Relaxed point defects in Be2GeSiN4 (I-4)

Each is one defect in a periodic cell, named by the atoms that it adds and removes. Nearby atoms may have rearranged, and its site needn't be the most stable one. Unless it was free, the lattice is the bulk crystal's, which may come from another functional.

Ge in place of one Si atom (Be24Ge13N48Si11, charge -2), loosely relaxed in r2SCAN:
96
Lattice="-6.1724 -6.1724 -4.1333 6.1724 -6.1724 -4.1333 4.1149 -4.1149 8.2666" pbc="T T T"
Be -0.012 -10.289 -6.186
N 1.07 -11.275 -5.217
N -1.083 -9.294 -5.203
N 3.02 -9.302 -5.208
Be 2.03 -10.293 -4.102
Ge 0.006 -8.262 -4.092
Ge 4.098 -8.239 -4.13
Be 2.052 -6.177 -4.134
N 3.063 -11.272 -3.061
N 5.163 -9.33 -3.061
N -5.184 -7.147 -3.064
N -1.064 -7.104 -3.096
N 3.046 -7.148 -3.057
N -3.066 -5.2 -3.06
N 1.054 -5.201 -3.058
N 5.172 -5.212 -3.053
N 1.067 -9.328 -3.037
Be 2.097 -12.361 -2.052
Si 4.104 -10.297 -2.064
Be 2.034 -8.25 -2.059
Be 6.16 -8.239 -2.072
Be -2.088 -8.134 -2.059
Si -4.139 -6.158 -2.07
Si -0.005 -6.184 -2.066
Si 4.108 -6.183 -2.068
Be -2.064 -4.123 -2.061
Be 2.051 -4.125 -2.063
Ge -0.2 -10.382 -1.87
N 3.168 -13.384 -1.076
N 5.081 -11.341 -1.059
N 3.151 -9.225 -1.071
N 5.082 -7.26 -1.1
N -3.2 -7.2 -1.074
N 1.002 -7.204 -1.073
N -0.983 -5.122 -1.081
N 3.129 -5.112 -1.099
N 0.96 -3.146 -1.057
N 1.122 -11.456 -1.001
N -1.052 -8.839 -1.022
Ge -1.891 -10.376 -0.157
Be 4.113 -12.356 0.003
Be 0.005 -12.325 0.022
Ge 2.088 -10.298 0.016
Ge 6.176 -10.283 0.008
Be 4.11 -8.232 -0.003
Be -0.009 -8.138 0.014
Ge -2.056 -6.202 -0.002
Ge 2.068 -6.16 0.007
Ge 6.167 -6.188 -0.02
Be -0.01 -4.133 -0.004
Be 4.102 -4.132 -0.032
Ge 2.054 -2.07 0
Be -0.007 -0.011 -0.004
N 5.008 -5.169 0.939
N -3.078 -9.259 1.038
N 1.009 -13.338 1.101
N 5.109 -13.321 1.083
N 3.141 -11.378 1.111
N 7.217 -11.38 1.089
N 0.989 -9.21 1.072
N 5.11 -9.201 1.086
N 3.102 -7.275 1.075
N 7.231 -7.267 1.076
N -0.995 -7.223 1.136
N 0.979 -5.085 1.067
N 3.108 -3.146 1.084
Be 8.263 -10.292 2.037
Si -2.057 -8.282 2.037
Si 2.066 -12.352 2.08
Si 6.162 -12.348 2.08
Be -0.006 -10.312 2.086
Be 4.119 -10.296 2.089
Si 2.041 -8.235 2.061
Si 6.172 -8.227 2.074
Be -0.009 -6.164 2.086
Be 4.099 -6.149 2.075
Si 2.036 -4.119 2.077
N 1.097 -11.293 3.07
N 5.196 -11.294 3.073
N -1.084 -9.308 3.067
N 3.022 -9.28 3.055
N 7.148 -9.294 3.055
N 1.073 -7.182 3.062
N 5.2 -7.177 3.066
N 2.926 -5.2 3.052
N 1.064 -3.043 3.052
Be 2.061 -10.281 4.121
Ge -0.013 -8.235 4.13
Ge 4.111 -8.225 4.135
Ge 8.232 -8.234 4.134
Be 2.04 -6.162 4.134
Be 2.079 -2.086 4.134
N 3.052 -7.145 5.221
N 5.207 -5.228 5.316
Si 4.118 -6.173 6.22
N 3.129 -5.126 7.206

Ge in place of one Si atom (Be46Ge24N92Si22), relaxed in r2SCAN:
184
Lattice="4.1149 -8.2298 -8.2666 10.2873 6.1724 4.1333 6.1724 -10.2873 4.1333" pbc="T T T"
N 5.111 -9.204 -7.188
Si 6.173 -8.233 -6.2
Be 4.114 -6.173 -6.2
Be 8.236 -6.174 -6.205
N 9.318 -11.283 -5.21
N 7.144 -9.29 -5.208
N 5.199 -7.173 -5.212
N 9.316 -7.172 -5.211
N 3.027 -5.171 -5.214
N 7.154 -5.174 -5.225
N 11.256 -5.177 -5.212
Be 6.186 -6.167 -4.153
Ge 4.117 -4.093 -4.157
Be 10.288 -14.402 -4.133
Ge 8.229 -12.343 -4.137
Be 6.172 -10.287 -4.132
Be 10.289 -10.284 -4.136
Ge 8.23 -8.231 -4.133
Ge 12.345 -8.229 -4.134
Be 10.285 -6.174 -4.134
Ge 8.231 -4.115 -4.137
Ge 12.34 -4.118 -4.134
Be 14.4 -2.061 -4.13
N 11.286 -15.375 -3.057
N 9.289 -13.428 -3.06
N 13.409 -13.428 -3.061
N 7.171 -11.259 -3.058
N 11.286 -11.252 -3.062
N 5.172 -9.316 -3.057
N 9.29 -9.318 -3.058
N 13.404 -9.313 -3.056
N 7.168 -7.146 -3.058
N 11.282 -7.146 -3.057
N 9.285 -5.203 -3.058
N 13.397 -5.206 -3.059
N 5.242 -5.142 -3.118
N 3.057 -3.03 -3.058
N 7.179 -3.02 -3.061
N 11.277 -3.032 -3.062
N 13.402 -1.087 -3.057
N 15.384 -7.138 -3.039
Si 8.228 -14.399 -2.071
Si 12.35 -14.4 -2.074
Be 10.29 -12.339 -2.077
Be 14.403 -12.343 -2.068
Si 8.234 -10.293 -2.067
Si 12.343 -10.285 -2.067
Si 16.458 -10.286 -2.064
Be 6.188 -8.243 -2.059
Be 10.285 -8.232 -2.066
Be 14.393 -8.226 -2.057
Ge 4.115 -6.172 -2.066
Si 8.227 -6.175 -2.067
Si 12.339 -6.174 -2.066
Si 16.455 -6.168 -2.06
Be 6.186 -4.1 -2.075
Be 10.282 -4.117 -2.068
Be 14.397 -4.122 -2.074
Si 4.118 -2.061 -2.066
Si 8.234 -2.054 -2.068
Si 12.337 -2.061 -2.075
N 11.379 -13.328 -1.096
N 15.488 -13.342 -1.079
N 9.205 -11.352 -1.079
N 13.316 -11.344 -1.079
N 17.429 -11.346 -1.076
N 7.268 -9.238 -1.074
N 11.371 -9.228 -1.075
N 15.485 -9.225 -1.076
N 9.198 -7.235 -1.076
N 13.308 -7.231 -1.07
N 17.431 -7.231 -1.078
N 7.259 -5.114 -1.075
N 11.366 -5.116 -1.076
N 15.483 -5.109 -1.073
N 5.089 -3.119 -1.074
N 9.199 -3.118 -1.077
N 13.307 -3.132 -1.094
N 3.146 -1.002 -1.076
N 7.261 -0.997 -1.076
N 11.362 -0.999 -1.091
N 5.146 -7.3 -1.016
N 3.085 -5.045 -1.016
Be 8.229 -12.345 0
Be 12.348 -12.342 -0.005
Be 16.457 -12.344 -0.003
Ge 6.172 -10.289 0.001
Ge 10.288 -10.291 0.001
Ge 14.4 -10.285 -0.001
Ge 18.516 -10.287 0
Be 8.233 -8.236 0.005
Be 12.34 -8.23 0.004
Be 16.458 -8.227 -0.002
Ge 6.196 -6.177 0.023
Ge 10.282 -6.175 0.002
Ge 14.397 -6.17 0.002
Be 4.11 -4.1 0.02
Be 8.23 -4.115 0.001
Be 12.338 -4.119 -0.003
Ge 2.057 -2.057 0.002
Ge 6.177 -2.058 0
Ge 10.286 -2.058 -0.003
Ge 14.397 -2.08 -0.022
Be 4.117 -0.003 0.001
Be 8.232 0.001 -0.001
Be 12.329 -0.005 -0.02
N 13.274 -1.03 1.016
N 7.232 -11.375 1.078
N 11.349 -11.377 1.076
N 15.462 -11.369 1.073
N 9.229 -9.206 1.079
N 13.34 -9.201 1.077
N 17.456 -9.198 1.074
N 7.247 -7.266 1.096
N 11.343 -7.258 1.079
N 15.46 -7.256 1.075
N 5.117 -5.086 1.079
N 9.222 -5.091 1.081
N 13.338 -5.083 1.078
N 11.337 -3.153 1.074
N 3.115 -3.134 1.09
N 7.235 -3.142 1.078
N 5.116 -0.973 1.077
N 9.23 -0.971 1.075
N 3.12 0.967 1.078
N 7.234 0.971 1.075
N 11.348 0.973 1.074
Be 8.231 -10.292 2.07
Be 12.346 -10.289 2.067
Be 16.456 -10.285 2.06
Si 6.176 -8.236 2.076
Si 10.288 -8.233 2.07
Si 14.402 -8.229 2.065
Be 4.116 -6.172 2.067
Be 8.235 -6.177 2.079
Be 12.342 -6.171 2.068
Be 16.458 -6.17 2.066
Si 6.176 -4.113 2.069
Si 10.282 -4.119 2.067
Si 14.399 -4.113 2.068
Be 4.116 -2.054 2.071
Be 8.233 -2.056 2.066
Be 12.331 -2.073 2.059
Si 6.174 0 2.065
Si 10.289 0.001 2.065
Be 8.229 2.058 2.066
Be 12.328 2.071 2.075
N 7.147 -9.296 3.064
N 11.26 -9.292 3.057
N 15.374 -9.287 3.055
N 5.202 -7.171 3.058
N 9.321 -7.174 3.064
N 13.431 -7.168 3.054
N 17.545 -7.168 3.055
N 7.146 -5.173 3.06
N 11.257 -5.174 3.057
N 15.372 -5.172 3.056
N 9.316 -3.054 3.057
N 13.429 -3.053 3.058
N 7.146 -1.058 3.055
N 11.258 -1.058 3.058
N 9.317 1.06 3.055
N 11.248 3.064 3.061
Ge 8.233 -8.233 4.137
Ge 12.347 -8.23 4.131
Ge 16.459 -8.227 4.133
Be 10.291 -6.173 4.134
Be 14.401 -6.17 4.132
Ge 8.231 -4.112 4.134
Ge 12.343 -4.113 4.134
Be 10.286 -2.056 4.134
Be 10.282 2.059 4.136
Be 14.409 -2.072 4.153
Ge 12.323 0.004 4.156
N 11.288 -7.145 5.207
N 15.398 -7.142 5.209
N 13.403 -5.199 5.209
N 11.284 -3.027 5.211
N 15.402 -3.039 5.224
N 13.403 -1.084 5.212
Si 12.345 -6.173 6.198
Si 16.454 -6.168 6.201
Be 14.4 -4.117 6.205
N 15.483 -5.112 7.193

Ge in place of one Si atom (Be24Ge13N48Si11, charge +1, atomic moments summing to 0.8 μB), loosely relaxed in HSE06:
96
Lattice="-6.1724 -6.1724 -4.1333 6.1724 -6.1724 -4.1333 4.1149 -4.1149 8.2666" pbc="T T T"
Be 0.003 -10.282 -6.206
N 1.082 -11.289 -5.215
N -1.08 -9.294 -5.211
N 3.041 -9.287 -5.231
Be 2.075 -10.278 -4.161
Ge 0.009 -8.2 -4.159
Ge -4.117 -8.226 -4.137
Ge 4.119 -8.234 -4.146
N 3.052 -11.263 -3.063
N 1.122 -9.268 -3.122
N 5.172 -9.318 -3.071
N -1.054 -7.151 -3.063
N -5.172 -7.146 -3.062
N 3.061 -7.14 -3.076
N -3.054 -5.2 -3.064
N 1.059 -5.206 -3.064
N 5.181 -5.2 -3.06
Be 2.073 -12.358 -2.067
Ge -0.001 -10.282 -2.07
Si 4.119 -10.291 -2.079
Be -2.078 -8.209 -2.064
Be 2.072 -8.212 -2.078
Be 6.173 -8.24 -2.081
Si -4.111 -6.171 -2.077
Si -0.002 -6.172 -2.068
Si 4.12 -6.179 -2.08
Be -2.053 -4.116 -2.076
Be 2.047 -4.116 -2.069
N 3.155 -13.351 -1.07
N 5.087 -11.341 -1.078
N 3.137 -9.234 -1.088
N 5.086 -7.25 -1.099
N -3.149 -7.223 -1.077
N 0.975 -7.239 -1.085
N -0.971 -5.117 -1.08
N 3.136 -5.127 -1.087
N 0.978 -3.117 -1.08
N 1.032 -11.419 -1.021
N -1.024 -9.171 -1.024
Ge 2.063 -14.406 -0.007
Be 4.122 -12.343 -0.004
Ge 2.081 -10.287 0.018
Ge 6.177 -10.286 -0.009
Be -0.009 -8.211 0.019
Be 4.114 -8.234 -0.005
Ge -2.056 -6.172 -0.004
Ge 2.049 -6.179 0.004
Ge 6.176 -6.201 -0.031
Be -0.001 -4.119 -0.005
Be 4.098 -4.109 -0.019
N 5.051 -5.158 1.015
N 1.008 -13.334 1.087
N 5.119 -13.319 1.074
N 3.135 -11.377 1.083
N 7.236 -11.366 1.064
N -3.126 -9.197 1.089
N 1.001 -9.208 1.071
N 5.116 -9.198 1.063
N 3.106 -7.275 1.066
N 7.231 -7.258 1.073
N -0.999 -7.246 1.082
N 1.003 -5.088 1.071
N 3.122 -3.144 1.071
Si 2.062 -12.338 2.067
Si 6.184 -12.339 2.052
Be -0.004 -10.289 2.065
Be 4.125 -10.276 2.06
Be 8.224 -10.287 2.067
Si -2.05 -8.232 2.066
Si 2.052 -8.234 2.073
Si 6.171 -8.233 2.061
Be -0.001 -6.167 2.07
Be 4.095 -6.19 2.059
Si 2.057 -4.114 2.065
N 5.208 -11.272 3.036
N 1.09 -11.288 3.057
N -1.077 -9.291 3.053
N 3.033 -9.292 3.053
N 7.147 -9.284 3.055
N 1.085 -7.171 3.056
N 5.201 -7.176 3.056
N 3.036 -5.175 3.052
N 1.088 -3.055 3.053
Be 2.055 -10.283 4.129
Be 6.175 -10.281 4.127
Ge 0.005 -8.231 4.129
Ge 4.11 -8.232 4.131
Be 2.057 -6.174 4.129
Be 6.167 -6.184 4.146
Be 2.056 -2.055 4.129
Ge 4.089 -4.112 4.152
N 3.061 -7.146 5.202
N 5.177 -5.201 5.205
Si 4.113 -6.176 6.197
N 3.146 -5.113 7.186
Be 4.117 -4.118 8.26

Ge in place of one Si atom (Be24Ge13N48Si11), loosely relaxed in HSE06:
96
Lattice="-6.1724 -6.1724 -4.1333 6.1724 -6.1724 -4.1333 4.1149 -4.1149 8.2666" pbc="T T T"
Be 0.004 -10.287 -6.201
N 1.084 -11.287 -5.211
N -1.079 -9.29 -5.206
N 3.044 -9.287 -5.224
Be 2.073 -10.281 -4.153
Ge 0.007 -8.21 -4.154
Be 2.057 -14.399 -4.131
Ge 4.118 -8.232 -4.137
Be -6.169 -6.174 -4.135
Be -2.058 -6.174 -4.135
N 3.057 -11.262 -3.058
N 1.122 -9.263 -3.115
N 5.172 -9.321 -3.063
N -5.171 -7.147 -3.061
N -1.057 -7.148 -3.061
N 3.065 -7.14 -3.067
N -3.055 -5.202 -3.06
N 1.055 -5.204 -3.06
N 5.178 -5.199 -3.058
Be 2.076 -12.356 -2.057
Ge 0 -10.288 -2.067
Si 4.115 -10.29 -2.068
Be -2.072 -8.219 -2.06
Be 2.07 -8.217 -2.078
Be 6.173 -8.237 -2.076
Si -4.116 -6.171 -2.07
Si 0 -6.178 -2.067
Si 4.118 -6.174 -2.074
Be -2.052 -4.116 -2.072
Be 2.055 -4.123 -2.067
N 3.153 -13.35 -1.067
N 5.089 -11.342 -1.073
N 3.141 -9.233 -1.076
N -3.15 -7.223 -1.073
N 0.974 -7.235 -1.076
N 5.087 -7.245 -1.093
N -0.971 -5.119 -1.077
N 3.135 -5.121 -1.087
N 0.974 -3.118 -1.076
N 1.028 -11.41 -1.02
N -1.028 -9.168 -1.021
Ge 2.061 -14.401 0.003
Be 4.122 -12.346 0.005
Ge 2.078 -10.293 0.019
Ge 6.176 -10.283 -0.002
Be -0.007 -8.218 0.016
Be 4.115 -8.233 -0.006
Ge -2.057 -6.174 0.001
Ge 2.058 -6.177 -0.002
Ge 6.171 -6.192 -0.021
Be 0.001 -4.119 -0.002
Be 4.102 -4.124 -0.018
Ge 2.059 -2.059 -0.001
N 5.054 -5.144 1.019
N 1.002 -13.328 1.088
N 5.121 -13.318 1.076
N 3.131 -11.376 1.091
N 7.236 -11.368 1.07
N -3.125 -9.199 1.091
N 0.999 -9.207 1.076
N 5.119 -9.197 1.072
N 3.108 -7.268 1.072
N 7.23 -7.254 1.074
N -1 -7.248 1.088
N 1.003 -5.09 1.075
N 3.118 -3.144 1.072
Si 2.062 -12.349 2.07
Si 6.181 -12.342 2.06
Be 0.001 -10.291 2.066
Be 4.125 -10.283 2.065
Be 8.228 -10.283 2.073
Si -2.054 -8.231 2.073
Si 2.055 -8.234 2.068
Si 6.174 -8.226 2.067
Be 0 -6.169 2.07
Be 4.104 -6.191 2.057
Si 2.061 -4.116 2.064
N 5.21 -11.275 3.043
N 1.087 -11.291 3.056
N -1.079 -9.291 3.057
N 3.032 -9.289 3.057
N 7.146 -9.283 3.06
N 1.086 -7.174 3.058
N 5.2 -7.171 3.058
N 3.033 -5.173 3.057
N 1.089 -3.057 3.055
Be 6.176 -10.284 4.13
Ge 0.003 -8.232 4.133
Ge 4.116 -8.231 4.132
Be 2.06 -6.173 4.131
Be 6.181 -6.188 4.152
Ge 4.096 -4.113 4.152
N 3.06 -7.146 5.206
N 5.172 -5.201 5.209
Si 4.116 -6.176 6.2
N 3.145 -5.116 7.19

Ge in place of one Si atom (Be24Ge13N48Si11, charge +2), loosely relaxed in HSE06:
96
Lattice="-6.1724 -6.1724 -4.1333 6.1724 -6.1724 -4.1333 4.1149 -4.1149 8.2666" pbc="T T T"
Be -0.009 -10.276 -6.229
N 1.078 -11.292 -5.232
N -1.087 -9.278 -5.234
N 3.041 -9.292 -5.248
Be 2.093 -10.287 -4.223
Ge 0.004 -8.169 -4.23
Ge 4.089 -8.243 -4.128
Be 6.154 -6.173 -4.131
N 1.157 -9.22 -3.207
N 3.043 -11.296 -3.079
N -3.033 -9.305 -3.065
N 5.148 -9.343 -3.069
N -5.181 -7.156 -3.07
N -1.039 -7.171 -3.052
N 3.043 -7.139 -3.075
N -3.057 -5.204 -3.072
N 1.066 -5.211 -3.058
N 5.164 -5.185 -3.069
Ge 0.003 -10.288 -2.358
Be 2.271 -12.569 -2.309
Be -2.261 -8.023 -2.309
Si 4.104 -10.308 -2.067
Be 6.157 -8.26 -2.102
Be 2.071 -8.201 -2.086
Si -4.133 -6.16 -2.099
Si 0.023 -6.183 -2.058
Si 4.101 -6.17 -2.098
Be -2.056 -4.12 -2.085
Be 2.046 -4.132 -2.07
N 3.138 -13.346 -1.109
N 5.086 -11.347 -1.079
N 3.113 -9.241 -1.098
N 0.973 -7.259 -1.063
N 5.068 -7.268 -1.134
N -3.133 -7.234 -1.111
N -0.961 -5.124 -1.087
N 3.123 -5.119 -1.104
N 0.962 -3.161 -1.046
N 0.531 -10.903 -0.704
N -0.53 -9.671 -0.704
Ge 6.168 -6.239 -0.097
Be 4.081 -4.122 -0.083
Be 4.117 -12.332 -0.015
Ge 6.173 -10.281 -0.011
Be 4.114 -8.227 -0.016
Ge -2.018 -6.189 -0.035
Ge 2.066 -6.178 -0.001
Be 0.001 -4.139 0.02
Ge 2.032 -2.065 -0.025
Ge 2.08 -10.171 0.102
Be 0.113 -8.242 0.118
N 5.024 -5.187 0.93
N 0.992 -13.296 1.055
N 5.106 -13.304 1.065
N 3.102 -11.366 1.054
N 7.241 -11.353 1.065
N -3.095 -9.199 1.055
N 5.119 -9.177 1.052
N -0.987 -7.278 1.061
N 3.126 -7.257 1.075
N 7.229 -7.242 1.063
N 1.02 -5.094 1.084
N 1.046 -9.149 1.213
Si 6.183 -12.334 2.039
Si 2.045 -12.336 2.052
Be 0.003 -10.286 2.135
Be 4.135 -10.251 2.05
Be 8.216 -10.292 2.077
Si -2.027 -8.254 2.065
Si 2.101 -8.179 2.138
Si 6.165 -8.222 2.07
Be 0.021 -6.162 2.078
Be 4.112 -6.198 2.052
Si 2.072 -4.115 2.07
N 5.214 -11.244 3.005
N 7.147 -9.273 3.044
N 3.063 -5.171 3.048
N 1.091 -3.057 3.045
N 1.092 -11.292 3.072
N -1.083 -9.286 3.079
N 3.064 -9.277 3.082
N 1.096 -7.136 3.093
N 5.214 -7.144 3.068
Be 2.057 -10.261 4.114
Be 6.178 -10.276 4.117
Ge 0.002 -8.211 4.136
Ge 8.22 -8.224 4.124
Be 2.075 -2.093 4.09
Ge 4.136 -8.221 4.155
Be 2.057 -6.167 4.153
Ge 4.097 -4.233 4.24
Be 6.069 -6.161 4.252
N 3.052 -7.157 5.219
N 5.129 -5.256 5.35
Si 4.066 -6.222 6.274
N 3.114 -5.121 7.22

Ge in place of one Si atom (Be24Ge13N48Si11, charge -2), loosely relaxed in HSE06:
96
Lattice="-6.1724 -6.1724 -4.1333 6.1724 -6.1724 -4.1333 4.1149 -4.1149 8.2666" pbc="T T T"
Be -0.012 -10.29 -6.187
N 1.067 -11.277 -5.212
N -1.08 -9.294 -5.2
N 3.021 -9.298 -5.207
Be 2.028 -10.29 -4.099
Ge 0.005 -8.258 -4.097
Ge 4.099 -8.239 -4.132
Be 2.052 -6.176 -4.135
N 3.063 -11.274 -3.062
N 5.159 -9.329 -3.062
N 3.049 -7.15 -3.061
N -5.181 -7.148 -3.065
N -1.061 -7.107 -3.098
N -3.069 -5.199 -3.06
N 1.049 -5.201 -3.059
N 5.169 -5.211 -3.055
N 1.057 -9.331 -3.035
Si 4.103 -10.299 -2.063
Be 2.033 -8.253 -2.062
Be 6.161 -8.241 -2.072
Be -2.087 -8.132 -2.056
Si -4.14 -6.158 -2.068
Si -0.008 -6.183 -2.063
Si 4.107 -6.184 -2.068
Be -2.065 -4.121 -2.063
Be 2.051 -4.125 -2.066
Be 2.097 -12.36 -2.048
Ge -0.208 -10.385 -1.859
N 3.167 -13.386 -1.072
N 5.083 -11.338 -1.058
N 3.148 -9.229 -1.07
N 5.082 -7.261 -1.101
N -3.199 -7.197 -1.069
N 1.004 -7.203 -1.075
N -0.986 -5.122 -1.079
N 3.126 -5.115 -1.099
N 0.963 -3.144 -1.055
N 1.122 -11.45 -1.003
N -1.051 -8.839 -1.023
Ge -1.882 -10.375 -0.167
Be 4.114 -12.356 0.004
Be 0.004 -12.322 0.022
Ge 2.09 -10.3 0.018
Ge 6.176 -10.284 0.007
Be 4.109 -8.233 -0.003
Be -0.011 -8.136 0.014
Ge -2.054 -6.201 -0.003
Ge 2.067 -6.161 0.005
Ge 6.165 -6.194 -0.023
Be -0.009 -4.132 -0.002
Be 4.101 -4.134 -0.032
Ge 2.054 -2.07 0
Be -0.006 -0.012 -0.004
N 5.016 -5.165 0.94
N -3.072 -9.265 1.034
N 1.011 -13.338 1.1
N 5.112 -13.324 1.082
N 3.14 -11.377 1.112
N 7.217 -11.377 1.086
N 0.992 -9.214 1.07
N 5.114 -9.203 1.083
N 3.1 -7.272 1.073
N 7.228 -7.263 1.076
N -0.999 -7.222 1.137
N 0.982 -5.087 1.065
N 3.106 -3.145 1.084
Be 8.264 -10.289 2.036
Si -2.06 -8.282 2.039
Si 2.067 -12.352 2.081
Si 6.164 -12.347 2.077
Be -0.006 -10.313 2.087
Be 4.12 -10.296 2.089
Si 2.042 -8.235 2.06
Si 6.171 -8.226 2.075
Be -0.009 -6.165 2.085
Be 4.101 -6.144 2.074
Si 2.036 -4.12 2.077
N 1.096 -11.297 3.073
N 5.197 -11.297 3.073
N -1.082 -9.306 3.067
N 3.023 -9.278 3.055
N 7.149 -9.29 3.056
N 1.072 -7.185 3.062
N 5.199 -7.178 3.067
N 2.93 -5.196 3.057
N 1.064 -3.046 3.054
Be 2.061 -10.282 4.122
Ge -0.012 -8.235 4.129
Ge 4.111 -8.225 4.134
Ge 8.232 -8.235 4.134
Be 2.039 -6.162 4.132
Be 2.079 -2.088 4.138
N 3.055 -7.145 5.219
N 5.201 -5.222 5.313
Si 4.119 -6.175 6.222
N 3.129 -5.127 7.206

Si in place of one Be atom (Be23Ge12N48Si13, charge +2), loosely relaxed in r2SCAN:
96
Lattice="-6.1724 -6.1724 -4.1333 6.1724 -6.1724 -4.1333 4.1149 -4.1149 8.2666" pbc="T T T"
Be 0.029 -10.246 -6.168
N 1.081 -11.287 -5.222
N -1.08 -9.295 -5.218
N 3.031 -9.291 -5.223
Ge -4.064 -8.278 -4.165
Be -2.044 -10.296 -4.133
Be 2.052 -10.288 -4.128
Ge 4.071 -8.276 -4.102
Ge 0.004 -8.227 -4.131
N -1.061 -11.259 -3.061
N 3.055 -11.259 -3.063
N 1.062 -9.319 -3.062
N 5.176 -9.321 -3.054
N -5.161 -7.129 -3.089
N -1.061 -7.145 -3.061
N 3.048 -7.142 -3.063
N -3.045 -5.201 -3.062
N 1.062 -5.201 -3.06
N 5.165 -5.216 -3.09
Be 2.046 -12.33 -2.08
Si -0.001 -10.287 -2.071
Si 4.11 -10.299 -2.059
Be -2.044 -8.229 -2.068
Be 2.041 -8.24 -2.058
Si 0.003 -6.176 -2.071
Be -2.038 -4.116 -2.065
Be 2.057 -4.133 -2.076
Be 6.145 -8.273 -2.033
Si 4.079 -6.199 -2.04
Si -4.076 -6.148 -2.041
N 3.145 -13.335 -1.078
N 5.091 -11.352 -1.077
N 0.969 -11.348 -1.08
N -0.97 -9.226 -1.079
N 3.142 -9.229 -1.081
N -3.143 -7.234 -1.08
N 0.971 -7.234 -1.078
N 5.094 -7.233 -1.089
N -0.968 -5.112 -1.079
N 3.146 -5.112 -1.081
N 0.973 -3.124 -1.076
Be -0.003 -12.339 -0.014
Be 4.118 -12.332 -0.002
Ge -2.056 -10.284 -0.013
Ge 2.056 -10.288 -0.006
Ge 6.168 -10.285 -0.004
Be 0.004 -8.234 -0.009
Be 4.107 -8.238 0.001
Be 8.22 -8.226 -0.006
Ge -2.05 -6.167 -0.002
Ge 2.051 -6.176 0.003
Ge 6.169 -6.171 0.004
Be 0.001 -4.128 0.001
N 0.995 -13.316 1.083
N 5.116 -13.312 1.076
N 3.122 -11.372 1.068
N 7.239 -11.368 1.076
N -3.117 -9.205 1.08
N 0.993 -9.205 1.079
N 5.109 -9.201 1.069
N -0.994 -7.262 1.076
N 3.118 -7.26 1.07
N 7.231 -7.258 1.071
N 0.997 -5.085 1.073
N 3.124 -3.146 1.082
Be 0.044 -10.312 2.028
Be 8.191 -10.258 2.028
Si -2.082 -8.193 2.033
Si 2.077 -12.343 2.056
Si 6.171 -12.327 2.069
Be 4.115 -10.285 2.061
Si 2.066 -8.234 2.058
Si 6.159 -8.225 2.054
Be 0.002 -6.164 2.062
Be 4.113 -6.173 2.062
Si 2.055 -4.121 2.066
N 1.093 -11.287 3.05
N 7.141 -9.289 3.048
N 1.09 -7.165 3.045
N 1.084 -3.049 3.048
N 5.2 -11.281 3.056
N -1.099 -9.279 3.082
N 3.028 -9.291 3.053
N 5.2 -7.168 3.056
N 3.029 -5.173 3.057
Si -2.055 -10.287 4.131
Be 2.075 -10.29 4.127
Be 6.159 -10.284 4.127
Ge 4.117 -8.238 4.123
Ge 8.183 -8.183 4.098
Be 2.067 -6.161 4.127
Ge 0.051 -8.182 4.159
N 3.056 -7.141 5.208
N 5.175 -5.194 5.214
Si 4.143 -6.208 6.167
N 3.16 -5.122 7.216

Si in place of one Be atom (Be23Ge12N48Si13), loosely relaxed in r2SCAN:
96
Lattice="-6.1724 -6.1724 -4.1333 6.1724 -6.1724 -4.1333 4.1149 -4.1149 8.2666" pbc="T T T"
Be 0.019 -10.265 -6.119
N 1.102 -11.281 -5.19
N -1.085 -9.288 -5.196
N 3.021 -9.28 -5.222
Ge -4.114 -8.225 -4.166
Be 2.057 -10.278 -4.131
Ge 4.078 -8.261 -4.109
Ge -0.01 -8.222 -4.129
N -1.071 -11.249 -3.063
N 3.055 -11.228 -3.083
N 1.054 -9.307 -3.057
N 5.176 -9.311 -3.057
N -5.224 -7.062 -3.138
N -1.069 -7.138 -3.055
N -3.037 -5.199 -3.05
N 1.049 -5.204 -3.057
N 3.057 -7.131 -3.048
N 5.201 -5.21 -2.838
Be 2.045 -12.295 -2.077
Si -0.011 -10.278 -2.07
Si 4.112 -10.291 -2.067
Be -2.069 -8.221 -2.069
Be 2.039 -8.233 -2.054
Be 6.143 -8.227 -2.062
Si -0.008 -6.169 -2.063
Si -4.115 -6.146 -2.067
Be -2.047 -4.118 -2.056
Be 2.099 -4.131 -2.111
Si 4.088 -6.197 -1.987
N 3.142 -13.162 -1.119
N 0.953 -11.334 -1.084
N 5.101 -11.328 -1.079
N -0.982 -9.217 -1.085
N 3.134 -9.23 -1.084
N -3.161 -7.225 -1.095
N 0.954 -7.233 -1.069
N -0.978 -5.115 -1.067
N 0.984 -3.13 -1.093
N 5.079 -7.268 -1.044
N 3.118 -5.119 -1.049
Ge 2.211 -14.519 -0.173
Si 3.932 -16.232 -0.127
Be 4.11 -12.302 -0.019
Ge -2.059 -10.279 -0.007
Ge 2.056 -10.298 -0.009
Ge 6.171 -10.267 -0.004
Be -0.026 -8.231 0.014
Be 4.102 -8.247 0.006
Be 8.217 -8.22 -0.016
Ge -2.065 -6.186 0.014
Ge 2.027 -6.172 0.016
Ge 6.167 -6.172 0.005
Be -0.003 -4.119 -0.005
Be 4.106 -4.11 0
N 1.065 -13.392 1.008
N -3.137 -9.201 1.039
N 5.111 -13.318 1.072
N 3.122 -11.366 1.078
N 7.229 -11.366 1.067
N 1.002 -9.202 1.064
N 5.087 -9.201 1.064
N -1.035 -7.289 1.102
N 3.108 -7.256 1.073
N 7.221 -7.255 1.077
N 0.978 -5.08 1.083
N 3.095 -3.123 1.071
Si 2.066 -12.393 2.019
Be 0.065 -10.305 2.036
Si 6.163 -12.326 2.06
Be 4.105 -10.289 2.062
Be 8.199 -10.233 2.056
Si -2.157 -8.245 2.146
Si 2.057 -8.232 2.057
Si 6.141 -8.224 2.06
Be -0.025 -6.174 2.065
Be 4.104 -6.163 2.064
Si 2.043 -4.103 2.062
N 1.104 -11.31 3.029
N 7.051 -9.308 3.029
N 5.18 -7.154 3.047
N 1.102 -7.145 3.042
N 3.022 -5.16 3.047
N 1.073 -3.029 3.037
N 5.188 -11.288 3.057
N -0.961 -9.276 3.052
N 3.021 -9.289 3.053
Be 2.064 -10.297 4.118
Be 6.153 -10.273 4.125
Ge 4.118 -8.235 4.121
Be 6.208 -6.21 4.117
Be 2.063 -6.149 4.12
Ge 0.073 -8.181 4.154
N 3.05 -7.146 5.199
N 5.179 -5.203 5.209
Si 4.137 -6.211 6.169
N 3.136 -5.166 7.188
